Relaxed surfaces of ZrPbMo2S6 (P63/mcm)

Miller indices refer to the conventional cell with roughly a = 5.8 Å, c = 14.8 Å. A slab's termination, or an adsorbate's site, needn't be the most stable one. Unless it was free, the lattice is the bulk crystal's, which may come from another functional.

A (0001) slab (8 Mo, 4 Pb, 24 S and 4 Zr atoms), relaxed in r2SCAN:
40
Lattice="5.7737 0 0 0 10.0003 0 0 0 29.8071" pbc="T T F"
Pb 0.057 0 7.939
S 3.716 0 9.627
S 3.892 3.262 9.635
S 3.892 6.738 9.635
S 1.051 1.822 9.657
S 0.824 5 9.657
S 1.051 8.178 9.657
Zr 0.018 0 11.202
Mo 2.927 1.678 11.202
Mo 5.734 3.347 11.206
Zr 2.863 5 11.178
Mo 5.734 6.654 11.206
Mo 2.927 8.322 11.202
S 1.029 1.768 12.742
S 1.029 8.232 12.742
S 3.763 0 12.756
S 3.891 3.247 12.766
S 0.828 5 12.755
S 3.891 6.754 12.766
Pb 0.056 0 14.896
Pb 2.831 5 14.911
S 4.77 1.753 17.041
S 4.77 8.247 17.041
S 2.058 0 17.052
S 1.857 3.232 17.065
S 4.897 5 17.051
S 1.857 6.768 17.065
Zr 0.024 0 18.629
Mo 2.927 1.654 18.602
Mo 5.734 3.322 18.605
Zr 2.869 5 18.606
Mo 5.734 6.678 18.605
Mo 2.927 8.347 18.602
S 2.063 0 20.15
S 1.836 3.178 20.15
S 1.836 6.822 20.15
S 4.768 1.738 20.172
S 4.945 5 20.18
S 4.768 8.262 20.172
Pb 2.83 5 21.868

A (11-22) slab (16 Mo, 8 Pb, 48 S and 8 Zr atoms), relaxed in r2SCAN with the first 32 atoms held:
80
Lattice="10.0003 0 0 0 15.893 0 0 0 25.7781" pbc="T T F"
S 1.765 3.169 11.159
S 8.235 3.169 11.159
S 5 3.107 11.318
Zr 0 1.351 11.544
Mo 3.333 1.351 11.544
Mo 6.667 1.351 11.544
Mo 1.667 9.298 11.544
Zr 5 9.298 11.544
Mo 8.334 9.298 11.544
S 0 7.542 11.77
S 3.235 7.48 11.93
S 6.766 7.48 11.93
S 3.235 15.119 12.72
S 6.766 15.119 12.72
Pb 0 4.8 12.889
S 0 10.437 12.899
Pb 5 12.747 12.889
S 0 15.057 12.879
S 3.235 10.375 13.058
S 6.766 10.375 13.058
S 3.235 2.12 13.849
S 6.766 2.12 13.849
S 0 2.058 14.008
Mo 1.667 0.303 14.234
Zr 5 0.303 14.234
Mo 8.334 0.303 14.234
Zr 0 8.249 14.234
Mo 3.333 8.249 14.234
Mo 6.667 8.249 14.234
S 5 6.494 14.46
S 1.765 6.432 14.619
S 8.235 6.432 14.619
S 2 10.946 7.097
S 8 10.946 7.097
S 0 1.617 7.477
Pb 0 6.808 7.748
S 3.3 4.018 8.161
S 6.701 4.018 8.161
S 0 4.366 8.805
Zr 0 10.328 8.835
Mo 1.586 2.562 8.915
Mo 8.414 2.562 8.915
Mo 3.125 10.291 8.908
Mo 6.876 10.291 8.908
Zr 5 2.39 8.968
S 5 8.685 8.958
S 1.701 8.44 9.269
S 8.299 8.44 9.269
S 1.792 0.371 9.941
S 8.209 0.371 9.941
Pb 5 5.808 9.852
S 5 11.467 10.032
S 5 0.208 10.148
Pb 0 14.109 10.239
S 1.694 11.44 10.399
S 8.306 11.44 10.399
S 1.677 13.999 15.272
S 8.324 13.999 15.272
Pb 0 11.464 15.538
Pb 5 3.262 15.67
S 5 9.412 15.65
S 5 13.888 15.693
S 1.799 9.304 15.778
S 8.201 9.304 15.778
S 1.702 1.142 16.532
S 8.299 1.142 16.532
Zr 5 7.256 16.792
Mo 3.029 15.116 16.801
Mo 6.972 15.116 16.801
S 5 0.793 16.851
Mo 1.525 7.182 16.882
Mo 8.475 7.182 16.882
Zr 0 15.143 16.85
S 0 5.436 17.049
S 0 8.332 18.218
S 3.193 6.492 18.262
S 6.807 6.492 18.262
Pb 5 13.509 18.43
S 1.909 14.261 18.554
S 8.091 14.261 18.554

A (10-12) slab (24 Mo, 12 Pb, 72 S and 12 Zr atoms), relaxed in r2SCAN:
120
Lattice="11.5474 0 0 0 17.8678 0 0 0 27.431" pbc="T T F"
S 8.789 3.55 6.999
S 5.644 12.472 6.989
S 1.912 3.668 7.475
S 0.975 12.616 7.49
Pb 5.883 3.207 7.589
Pb 8.555 12.133 7.59
Zr 11.066 2.944 7.671
Zr 3.365 11.879 7.668
S 4.536 0.902 8.045
S 9.907 9.835 8.044
S 10.41 0.682 8.139
S 4.014 9.617 8.142
Mo 8.645 2.128 8.948
Mo 5.785 11.056 8.939
Mo 2.777 2.174 8.989
Mo 0.112 11.114 8.998
S 1.778 0.007 9.295
S 7.535 0.037 9.258
S 1.109 8.949 9.299
S 6.898 8.963 9.254
Pb 0.047 6.392 9.779
Pb 2.841 15.318 9.793
S 4.541 3.45 9.91
S 9.888 12.378 9.916
S 10.433 3.417 9.961
S 4.005 12.353 9.956
Mo 5.666 1.286 10.198
Mo 8.775 10.207 10.195
Mo 11.468 1.19 10.312
Mo 2.96 10.134 10.316
S 3.828 7.911 10.789
S 9.545 7.946 10.753
S 10.59 16.838 10.788
S 4.9 16.893 10.753
S 7.553 2.577 11.032
S 6.888 11.497 11.018
S 1.759 2.551 11.109
S 1.119 11.493 11.125
Zr 8.553 0.246 11.619
Zr 5.879 9.169 11.616
Zr 2.812 0.267 11.659
Zr 0.076 9.204 11.663
S 6.869 6.919 12.224
S 7.574 15.853 12.219
S 1.104 6.902 12.253
S 1.776 15.845 12.254
S 4.869 1.543 12.49
S 10.594 1.532 12.536
S 3.845 10.474 12.535
S 9.562 10.464 12.492
Mo 8.738 8.244 13.046
Mo 2.955 8.279 13.017
Mo 5.725 17.189 13.038
Mo 11.45 17.204 13.024
S 4.693 15.026 13.443
S 3.985 6.115 13.452
S 9.75 6.087 13.461
S 10.441 15.046 13.469
Pb 2.887 3.337 13.715
Pb 8.661 3.337 13.715
Pb 5.889 12.259 13.655
Pb 11.432 12.283 13.776
S 1.788 0.559 13.979
S 7.571 0.586 13.97
S 1.081 9.516 13.988
S 6.88 9.496 13.962
Mo 5.871 7.337 14.407
Mo 0.049 7.353 14.393
Mo 2.819 16.262 14.414
Mo 8.583 16.297 14.385
S 0.904 5.131 14.941
S 6.727 5.141 14.895
S 1.928 14.067 14.896
S 7.759 14.077 14.939
S 3.998 8.696 15.177
S 9.747 8.688 15.212
S 4.669 17.64 15.178
S 10.452 17.622 15.207
Zr 2.961 6.407 15.772
Zr 8.768 6.428 15.812
Zr 5.698 15.337 15.768
Zr 11.442 15.373 15.815
S 4.014 4.123 16.322
S 4.654 13.049 16.306
S 9.768 4.097 16.399
S 10.433 13.044 16.413
S 6.731 7.703 16.643
S 1.946 16.631 16.642
S 0.874 7.649 16.678
S 7.776 16.596 16.678
Mo 5.853 5.484 17.119
Mo 2.814 14.408 17.115
Mo 0.107 5.388 17.233
Mo 8.546 14.335 17.236
S 1.233 3.223 17.521
S 6.888 3.257 17.47
S 1.768 12.188 17.475
S 7.433 12.163 17.515
Pb 2.933 9.224 17.638
Pb 5.727 0.282 17.652
S 3.995 6.667 18.136
S 4.664 15.593 18.132
S 9.786 6.637 18.173
S 10.423 15.579 18.177
Mo 2.997 4.5 18.442
Mo 5.662 13.428 18.433
Mo 8.676 4.546 18.483
Mo 11.536 13.486 18.492
S 6.911 5.992 19.292
S 1.759 14.925 19.289
S 1.237 5.771 19.386
S 7.414 14.707 19.387
Pb 11.438 3.467 19.842
Zr 6.255 3.73 19.76
Pb 8.766 12.408 19.841
Zr 2.409 12.662 19.763
S 4.799 11.925 19.941
S 3.862 3.005 19.956
S 8.532 3.124 20.432
S 0.13 12.07 20.442

A (11-23) slab (20 Mo, 10 Pb, 60 S and 10 Zr atoms), relaxed in r2SCAN with the first 40 atoms held:
100
Lattice="10.0003 0 0 5.0002 17.1539 0 0 0 27.312" pbc="T T F"
Pb 10 3.476 11.443
S 3.235 0.678 11.97
S 6.766 0.678 11.97
S 10 0.592 12.118
Mo 6.667 15.977 12.066
Zr 10 15.977 12.066
Mo 13.334 15.977 12.066
S 10 9.041 12.336
S 3.235 8.955 12.484
S 6.766 8.955 12.484
Pb 5 11.324 12.689
S 6.766 13.693 12.894
S 13.235 13.693 12.894
S 10 13.607 13.041
S 5 4.902 13.26
Mo 3.333 6.671 13.312
Mo 6.667 6.671 13.312
Zr 10 6.671 13.312
S 1.765 4.816 13.407
S 8.235 4.816 13.407
Pb 5 2.018 13.935
S 6.766 16.375 14.462
S 13.235 16.375 14.462
Zr 5 14.519 14.558
Mo 8.334 14.519 14.558
Mo 11.667 14.519 14.558
S 10 16.288 14.61
S 5 7.584 14.828
S 8.235 7.497 14.976
S 11.766 7.497 14.976
Pb 10 9.866 15.181
S 8.235 12.236 15.386
S 11.766 12.236 15.386
S 5 12.149 15.533
S 10 3.445 15.752
Mo 1.667 5.214 15.804
Zr 5 5.214 15.804
Mo 8.334 5.214 15.804
S 3.235 3.358 15.899
S 6.766 3.358 15.899
S 7.97 10.625 6.814
S 12.03 10.625 6.814
Pb 5 14.74 7.8
S 6.743 16.767 7.855
S 13.258 16.767 7.855
S 10 16.714 8.091
S 5 7.953 8.206
Zr 10 9.611 8.33
S 8.315 7.699 8.428
S 11.685 7.699 8.428
Mo 3.124 9.572 8.443
Mo 6.877 9.572 8.443
Pb 5 5.05 9.135
Zr 10 0.443 9.53
S 1.787 2.261 9.507
S 8.213 2.261 9.507
Mo 3.377 0.379 9.593
Mo 6.623 0.379 9.593
S 5 10.549 9.746
S 5 2.128 9.76
S 8.319 10.453 10.08
S 11.681 10.453 10.08
Pb 10 13.05 10.251
S 8.216 15.215 10.365
S 11.785 15.215 10.365
S 5 15.128 10.529
S 10 6.366 10.787
Zr 5 8.149 10.822
Mo 8.339 8.139 10.818
Mo 11.662 8.139 10.818
S 3.244 6.271 10.908
S 6.757 6.271 10.908
Pb 10 0.599 16.771
Zr 10 13.081 17.027
S 8.178 14.919 16.958
S 11.823 14.919 16.958
Mo 6.63 12.994 17.098
Mo 13.371 12.994 17.098
S 5 14.798 17.154
S 10 6.129 17.361
S 3.199 5.94 17.53
S 6.802 5.94 17.53
Pb 5 8.054 17.571
S 6.957 10.585 17.722
S 13.044 10.585 17.722
S 5 1.889 18.109
Mo 3.43 3.631 18.222
Mo 6.57 3.631 18.222
Zr 10 3.799 18.183
Pb 10 16.201 18.597
S 1.711 2.085 18.746
S 8.289 2.085 18.746
Mo 8.585 11.632 19.098
Mo 11.416 11.632 19.098
Zr 5 11.503 19.155
S 6.763 13.179 19.595
S 13.237 13.179 19.595
S 10 13.444 19.564
S 10 9.888 19.698
S 5 4.432 19.778

A (11-23) slab (20 Mo, 10 Pb, 60 S and 10 Zr atoms), relaxed in r2SCAN with the first 34 atoms held:
100
Lattice="10.0003 0 0 5.0002 17.1539 0 0 0 27.2409" pbc="T T F"
Pb 10 0.561 11.59
S 8.235 14.917 12.118
S 11.766 14.917 12.118
Mo 6.667 13.062 12.213
Zr 10 13.062 12.213
Mo 13.334 13.062 12.213
S 5 14.831 12.265
S 10 6.126 12.484
S 3.235 6.04 12.631
S 6.766 6.04 12.631
Pb 5 8.409 12.836
S 3.235 10.778 13.041
S 6.766 10.778 13.041
S 10 10.692 13.189
S 5 1.987 13.407
Mo 3.333 3.756 13.459
Mo 6.667 3.756 13.459
Zr 10 3.756 13.459
S 1.765 1.901 13.555
S 8.235 1.901 13.555
Pb 10 16.257 14.082
S 6.766 13.46 14.61
S 13.235 13.46 14.61
Zr 5 11.604 14.705
Mo 8.334 11.604 14.705
Mo 11.667 11.604 14.705
S 10 13.373 14.757
S 5 4.669 14.976
S 1.765 4.582 15.123
S 8.235 4.582 15.123
Pb 10 6.951 15.328
S 8.235 9.321 15.533
S 11.766 9.321 15.533
S 5 9.234 15.681
S 3.054 7.649 6.79
S 6.947 7.649 6.79
S 10 8.909 7.279
Pb 5 11.765 7.962
S 6.742 13.801 8.013
S 13.258 13.801 8.013
S 10 13.722 8.279
S 5 4.79 8.394
S 1.747 4.864 8.515
S 8.254 4.864 8.515
Zr 10 6.738 8.46
Mo 3.441 6.592 8.582
Mo 6.559 6.592 8.582
Pb 5 1.893 9.419
Pb 10 9.93 9.658
Zr 5 14.66 9.68
S 6.784 16.479 9.652
S 13.216 16.479 9.652
Mo 8.348 14.566 9.751
Mo 11.652 14.566 9.751
S 10 16.299 9.905
S 5 7.647 10.035
S 8.221 7.541 10.108
S 11.78 7.541 10.108
S 8.233 12.276 10.543
S 11.767 12.276 10.543
S 5 12.201 10.681
S 10 3.465 10.906
Mo 1.672 5.227 10.95
Zr 5 5.165 11.021
Mo 8.329 5.227 10.95
S 3.214 3.332 11.07
S 6.786 3.332 11.07
S 10 0.487 15.824
S 3.246 0.365 15.901
S 6.754 0.365 15.901
Mo 1.688 2.275 15.944
Zr 5 2.282 15.904
Mo 8.312 2.275 15.944
Pb 5 14.89 16.909
S 8.163 12.014 17.091
S 11.838 12.014 17.091
Zr 10 10.193 17.173
Mo 3.394 10.094 17.256
Mo 6.606 10.094 17.256
S 5 11.9 17.295
S 10 3.116 17.545
Pb 5 5.132 17.664
S 3.243 2.956 17.768
S 6.757 2.956 17.768
S 2.989 7.7 17.934
S 7.011 7.7 17.934
Mo 3.756 0.692 18.146
Mo 6.245 0.692 18.146
Zr 10 0.749 18.259
Pb 10 13.307 18.661
S 6.821 16.344 18.785
S 13.18 16.344 18.785
Zr 5 8.617 19.302
Mo 8.591 8.823 19.288
Mo 11.41 8.823 19.288
S 10 10.678 19.708
S 3.262 10.318 19.766
S 6.738 10.318 19.766
S 10 16.722 19.759
S 10 7.11 19.967

A (21-33) slab (24 Mo, 12 Pb, 72 S and 12 Zr atoms), relaxed in r2SCAN with the first 45 atoms held:
120
Lattice="15.2757 0 0 1.0911 15.8555 0 0 0 25.4656" pbc="T T F"
Zr 4.364 9.019 10.838
S 2.438 7.33 10.906
S 11.361 10.669 10.875
S 7.188 2.682 11.03
Mo 5.456 0.979 11.132
Pb 14.185 4.887 11.279
S 14.57 10.51 11.289
S 14.89 15.119 11.27
Mo 7.638 8.794 11.427
S 5.905 7.092 11.529
Zr 8.729 0.754 11.721
S 10.655 2.443 11.653
S 2.824 14.96 11.684
S 9.114 6.933 11.943
Mo 10.911 8.569 12.015
S 2.438 10.231 12.017
Pb 4.364 12.477 12.162
Mo 12.002 0.529 12.309
S 6.291 14.722 12.307
S 13.799 2.164 12.381
Zr 14.185 8.344 12.603
S 5.905 9.993 12.64
S 12.258 6.655 12.671
S 1.732 2.006 12.795
Mo 15.276 0.303 12.897
Pb 8.729 4.211 13.044
S 9.435 14.443 13.035
S 9.114 9.834 13.054
Mo 2.182 8.118 13.191
S 0.45 6.416 13.294
S 5.2 1.767 13.418
S 12.644 14.284 13.449
Zr 3.273 0.078 13.486
S 3.659 6.257 13.708
Mo 5.456 7.893 13.78
S 12.258 9.556 13.782
Pb 14.185 11.801 13.927
S 8.344 1.489 14.146
S 16.111 14.046 14.072
Mo 7.638 15.708 14.074
S 6.803 5.979 14.436
Zr 8.729 7.668 14.368
S 15.726 9.317 14.405
S 11.553 1.33 14.56
Mo 10.911 15.483 14.662
S 2.834 2.887 6.24
S 5.123 9.003 6.764
S 6.361 2.68 7.216
S 9.943 11.565 7.506
S 9.402 0.686 7.818
S 13.163 10.181 7.754
Mo 1.473 2.192 7.87
S 1.915 8.174 8.041
S 12.626 0.48 8.12
Pb 9.887 5.995 8.159
Mo 3.446 9.876 8.246
Zr 4.082 2.05 8.305
Pb 4.371 6.904 8.411
S 0.843 0.141 8.725
Pb 15.034 14.085 8.736
Mo 7.653 1.878 8.844
Mo 6.243 9.674 8.756
S 1.548 11.16 8.826
S 9.4 3.514 8.88
S 7.907 7.944 9.068
Zr 9.854 9.742 9.073
S 12.638 3.416 9.274
Mo 10.867 1.661 9.391
S 5.073 15.749 9.467
S 4.764 11.272 9.594
S 11.365 7.74 9.73
Mo 13.112 9.419 9.734
Pb 9.829 13.072 9.707
Zr 14.118 1.473 9.917
S 0.873 3.171 9.853
S 8.255 15.658 9.882
S 14.617 7.601 10.12
Mo 1.132 9.246 10.213
S 7.875 10.87 10.172
Mo 2.166 1.181 10.567
S 3.979 2.886 10.611
S 11.732 15.403 10.562
Mo 12.003 7.456 14.921
S 3.609 9.115 14.855
S 4.02 13.735 14.894
Pb 3.279 3.582 14.976
S 10.359 5.661 15.095
S 7.22 13.569 15.092
S 15.064 1.123 15.23
Zr 14.225 15.252 15.309
Mo 15.272 7.264 15.429
S 13.513 5.596 15.467
S 6.8 8.931 15.535
Pb 8.743 11.095 15.539
Mo 2.195 15.032 15.795
S 10.459 13.377 15.908
S 2.933 0.747 16.005
Zr 3.101 6.907 16.208
S 10.355 8.673 16.246
S 6.102 0.779 16.26
Mo 5.66 14.831 16.341
S 1.09 5.242 16.485
S 13.599 12.941 16.523
Pb 13.02 2.516 16.558
Mo 6.354 6.84 16.576
S 13.506 8.462 16.604
S 4.741 5.056 16.829
Zr 8.508 14.663 16.934
S 9.424 0.449 16.98
Mo 10.478 6.568 17.208
Mo 12.219 14.625 17.15
Pb 3.116 10.074 17.37
S 1.161 8.096 17.499
S 8.267 6.417 17.65
Zr 14.201 6.379 17.709
S 1.538 14.253 17.661
S 4.659 7.992 17.949
S 12.73 0.223 17.97
S 6.476 13.949 18.302
S 11.954 5.813 18.787

A (21-32) slab (24 Mo, 12 Pb, 72 S and 12 Zr atoms), relaxed in r2SCAN with the first 46 atoms held:
120
Lattice="15.2757 0 0 -4.3645 15.2819 0 0 0 25.7701" pbc="T T F"
Mo 10.911 2.34 10.828
Mo 1.091 9.981 10.828
S -0.706 8.348 10.945
S 3.979 0.652 11.162
S 0.835 3.855 11.176
S 11.361 11.468 11.284
Zr 14.185 2.184 11.438
Zr 4.364 9.825 11.438
S 7.188 0.542 11.592
S 2.438 8.155 11.7
S -0.706 11.358 11.714
S 3.979 3.662 11.931
Mo 2.182 2.029 12.048
Mo 7.638 9.67 12.048
S 10.655 0.377 12.239
S 5.905 7.99 12.347
S 7.188 3.552 12.36
Pb -1.091 5.771 12.354
Pb 4.364 13.412 12.354
S 2.438 11.165 12.469
Mo 5.456 1.873 12.659
Mo 10.911 9.514 12.659
S 9.114 7.881 12.777
S 13.799 0.184 12.993
S 10.655 3.387 13.007
S 5.905 11 13.115
Zr 8.729 1.717 13.269
Zr -1.091 9.358 13.269
S 1.732 0.075 13.423
S 12.258 7.688 13.532
S 9.114 10.891 13.545
S 13.799 3.194 13.762
Mo 12.002 1.561 13.88
Mo 2.182 9.202 13.88
S 0.835 15.192 14.07
S 1.732 3.085 14.192
Pb 8.729 5.304 14.185
S 0.45 7.523 14.178
Pb -1.091 12.945 14.185
S -3.017 10.698 14.3
Mo 0 1.405 14.49
Mo 5.456 9.046 14.49
S 3.659 7.413 14.608
S 5.2 2.92 14.838
S 3.979 14.999 14.825
S 0.45 10.533 14.946
S 6.652 10.962 7.02
S 11.237 3.364 7.129
S -0.46 1.64 7.567
S 10.08 11.85 7.644
S 2.806 1.389 7.931
S -1.904 9.236 7.926
Zr 8.704 3.102 8.006
Zr 0.103 10.718 8.023
S -0.47 4.522 8.21
S 6.482 1.46 8.35
Pb -3.898 14.049 8.274
Mo 13.008 2.936 8.471
S 2.851 4.446 8.658
S 1.559 8.847 8.691
Mo 3.296 10.515 8.701
S -1.704 12.269 8.838
Pb 0.1 14.673 8.75
Pb 13.148 6.69 8.895
Mo 1.047 2.768 9.035
S 6.443 4.343 9.129
S 4.758 8.698 9.093
Mo 6.338 10.453 9.057
S 9.403 1.141 9.294
Zr 4.431 2.677 9.505
S 1.595 11.995 9.517
Zr 9.739 10.495 9.599
S 12.612 0.996 9.75
S 7.914 8.72 9.754
S 4.738 11.955 9.893
S 9.395 4.157 10.093
Mo -2.149 10.196 10.199
Mo 7.632 2.477 10.34
Pb 4.405 6.012 10.384
S 11.311 8.58 10.412
S 0.791 0.833 10.464
S 12.589 4.033 10.516
S 7.815 11.695 10.613
Zr 8.713 8.906 15.047
Zr 3.269 1.247 15.057
S 7.23 14.818 15.119
S 6.772 7.167 15.428
S 3.651 10.392 15.413
S 8.361 2.654 15.718
Mo 11.984 8.735 15.715
Mo 6.469 1.092 15.759
Pb 8.838 12.343 15.838
S 11.562 2.765 15.943
S 10.207 6.995 16.102
S 6.797 10.33 16.139
S 10.621 14.786 16.092
Mo 10.015 0.945 16.206
Mo -0.057 8.568 16.314
S -1.83 6.977 16.466
S -1.468 14.447 16.612
S -0.293 2.509 16.713
Zr 12.872 0.842 16.802
Zr 3.116 8.313 16.892
S 10.265 10.13 16.876
Pb 3.102 3.741 17.144
Mo 1.421 0.877 17.223
S 1.271 6.679 17.217
S -1.808 9.807 17.242
Mo 6.943 8.371 17.42
S 1.763 14.696 17.358
Pb 13.305 4.583 17.467
S 5.642 2.479 17.736
Mo 4.174 0.749 17.787
Mo 9.268 8.238 17.859
S 1.345 9.752 18.009
Pb 3.428 11.35 17.993
S 10.858 0.412 18.278
S 4.797 8.919 18.631
S 2.5 1.845 19.1
S 7.844 7.729 19.537

A (11-22) slab (16 Mo, 8 Pb, 48 S and 8 Zr atoms), relaxed in r2SCAN with the first 36 atoms held:
80
Lattice="10.0003 0 0 0 15.893 0 0 0 24.968" pbc="T T F"
S 0 1.261 10.349
Pb 0 6.898 10.359
S 0 12.534 10.369
Pb 5 14.844 10.359
S 3.235 12.472 10.528
S 6.766 12.472 10.528
S 3.235 4.218 11.318
S 6.766 4.218 11.318
S 0 4.155 11.477
Mo 1.667 2.4 11.704
Zr 5 2.4 11.704
Mo 8.334 2.4 11.704
Zr 0 10.347 11.704
Mo 3.333 10.347 11.704
Mo 6.667 10.347 11.704
S 5 8.591 11.93
S 1.765 8.529 12.089
S 8.235 8.529 12.089
S 1.765 0.274 12.879
S 8.235 0.274 12.879
S 5 0.212 13.038
Pb 5 5.849 13.048
Pb 0 13.795 13.048
S 5 11.486 13.058
S 1.765 11.423 13.217
S 8.235 11.423 13.217
S 1.765 3.169 14.008
S 8.235 3.169 14.008
S 5 3.107 14.167
Zr 0 1.351 14.393
Mo 3.333 1.351 14.393
Mo 6.667 1.351 14.393
Mo 1.667 9.298 14.393
Zr 5 9.298 14.393
Mo 8.334 9.298 14.393
S 0 7.542 14.619
S 2.121 12.136 7.188
S 7.879 12.136 7.188
S 1.738 2.464 7.442
S 8.262 2.464 7.442
Pb 0 0.441 7.726
S 5 2.542 7.664
S 5 13.772 7.844
Pb 5 7.699 8.013
S 1.783 5.365 8.622
S 8.218 5.365 8.622
Mo 3.343 3.515 9.032
Mo 6.658 3.515 9.032
Zr 0 3.556 8.96
S 5 5.274 8.975
Zr 5 11.623 8.959
S 0 9.56 9.14
Mo 1.6 11.334 9.088
Mo 8.4 11.334 9.088
S 3.304 9.628 9.33
S 6.696 9.628 9.33
S 3.236 1.359 10.164
S 6.764 1.359 10.164
S 3.249 7.401 14.734
S 6.752 7.401 14.734
Pb 5 12.604 15.553
S 0 14.976 15.635
S 0 10.495 15.764
S 3.272 15.191 15.867
S 6.729 15.191 15.867
S 3.248 10.344 16.05
S 6.752 10.344 16.05
Pb 0 5.242 16.577
S 2.933 2.339 16.695
S 7.068 2.339 16.695
Mo 1.4 0.556 16.809
Mo 8.6 0.556 16.809
Zr 5 0.854 16.848
Mo 3.766 8.206 16.872
Mo 6.234 8.206 16.872
Zr 0 8.354 16.957
S 1.795 6.941 17.874
S 8.205 6.941 17.874
S 0 1.089 18.577
S 5 7.507 18.692

A (11-22) slab (16 Mo, 8 Pb, 48 S and 8 Zr atoms), relaxed in r2SCAN with the first 28 atoms held:
80
Lattice="10.0003 0 0 0 15.893 0 0 0 25.7584" pbc="T T F"
S 3.235 15.119 11.365
S 6.766 15.119 11.365
Pb 0 4.8 11.534
S 0 10.437 11.544
Pb 5 12.747 11.534
S 0 15.057 11.525
S 3.235 10.375 11.704
S 6.766 10.375 11.704
S 3.235 2.12 12.494
S 6.766 2.12 12.494
S 0 2.058 12.653
Mo 1.667 0.303 12.879
Zr 5 0.303 12.879
Mo 8.334 0.303 12.879
Zr 0 8.249 12.879
Mo 3.333 8.249 12.879
Mo 6.667 8.249 12.879
S 5 6.494 13.105
S 1.765 6.432 13.265
S 8.235 6.432 13.265
S 1.765 14.07 14.055
S 8.235 14.07 14.055
Pb 5 3.751 14.224
S 5 9.388 14.234
Pb 0 11.698 14.224
S 5 14.008 14.214
S 1.765 9.326 14.393
S 8.235 9.326 14.393
S 5 9.414 6.025
Zr 0 9.792 7.672
Mo 3.596 9.986 7.781
Mo 6.405 9.986 7.781
S 2.021 8.231 7.854
S 7.979 8.231 7.854
S 1.756 0.361 8.636
S 8.244 0.361 8.636
S 1.739 11.294 8.669
S 8.261 11.294 8.669
S 5 0.379 8.866
S 5 11.483 8.924
Pb 0 14.209 8.903
Pb 5 5.726 9.166
S 1.779 3.256 9.809
S 8.222 3.256 9.809
Zr 0 1.456 10.135
S 5 3.16 10.059
Mo 1.631 9.259 10.139
Mo 8.37 9.259 10.139
Mo 3.351 1.398 10.215
Mo 6.649 1.398 10.215
Zr 5 9.269 10.225
S 0 7.494 10.419
S 3.23 7.45 10.605
S 6.77 7.45 10.605
S 1.77 1.102 15.153
S 8.23 1.102 15.153
S 5 1.058 15.339
Mo 1.649 7.154 15.544
Mo 8.351 7.154 15.544
Zr 0 15.175 15.534
Zr 5 7.095 15.623
Mo 3.369 15.186 15.619
Mo 6.631 15.186 15.619
S 0 5.392 15.699
S 3.221 5.295 15.95
S 6.779 5.295 15.95
Pb 0 2.826 16.592
S 0 12.962 16.834
S 0 8.173 16.892
Pb 5 10.236 16.856
S 3.244 8.191 17.122
S 6.756 8.191 17.122
S 3.261 13.151 17.089
S 6.74 13.151 17.089
S 2.979 0.321 17.904
S 7.021 0.321 17.904
Mo 1.404 14.458 17.977
Mo 8.596 14.458 17.977
Zr 5 14.652 18.087
S 0 15.031 19.733

A (11-20) slab (16 Mo, 8 Pb, 48 S and 8 Zr atoms), relaxed in r2SCAN with the first 34 atoms held:
80
Lattice="10.0003 0 0 0 14.8071 0 0 0 26.5474" pbc="T T F"
Pb 5 0 11.406
Mo 1.667 3.702 11.406
Zr 5 3.702 11.406
Mo 8.334 3.702 11.406
Pb 5 7.404 11.406
Mo 1.667 11.105 11.406
Zr 5 11.105 11.406
Mo 8.334 11.105 11.406
S 0 9.552 12.254
S 0 12.659 12.254
S 3.235 9.552 12.425
S 6.766 9.552 12.425
S 3.235 12.659 12.425
S 6.766 12.659 12.425
S 1.765 2.148 13.274
S 8.235 2.148 13.274
S 1.765 5.255 13.274
S 8.235 5.255 13.274
S 5 2.148 13.445
S 5 5.255 13.445
Pb 0 0 14.293
Zr 0 3.702 14.293
Mo 3.333 3.702 14.293
Mo 6.667 3.702 14.293
Pb 0 7.404 14.293
Zr 0 11.105 14.293
Mo 3.333 11.105 14.293
Mo 6.667 11.105 14.293
S 5 9.552 15.141
S 5 12.659 15.141
S 1.765 9.552 15.312
S 8.235 9.552 15.312
S 1.765 12.659 15.312
S 8.235 12.659 15.312
S 1.737 4.758 7.23
S 8.263 4.758 7.23
S 5 9.772 7.44
S 5 2.299 7.67
S 5 5.366 7.771
Pb 0 6.742 8.075
Zr 0 3.632 8.618
Mo 3.457 3.82 8.572
Mo 6.543 3.82 8.572
Zr 0 10.695 8.886
Mo 3.596 10.942 8.864
Mo 6.404 10.942 8.864
Pb 0 14.745 9.019
S 1.741 12.478 9.313
S 8.26 12.478 9.313
S 5 12.733 9.406
S 2.022 9.326 9.615
S 7.978 9.326 9.615
S 3.219 2.166 10.338
S 6.782 2.166 10.338
S 3.228 5.299 10.433
S 6.773 5.299 10.433
S 0 5.269 10.528
S 0 2.136 10.613
S 3.301 2.1 16.112
S 6.699 2.1 16.112
S 3.301 5.303 16.113
S 6.699 5.303 16.113
S 0 2.191 16.443
S 0 5.213 16.442
Mo 1.867 3.702 17.069
Mo 8.133 3.702 17.069
Zr 5 3.702 17.175
Mo 1.603 11.105 17.175
Mo 8.397 11.105 17.175
Zr 5 11.106 17.275
Pb 5 7.767 17.375
Pb 5 14.444 17.378
S 0 9.56 17.956
S 0 12.648 17.959
S 3.221 9.573 18.28
S 6.779 9.573 18.28
S 3.222 12.637 18.281
S 6.778 12.637 18.281
S 2.993 3.699 18.988
S 7.007 3.699 18.988
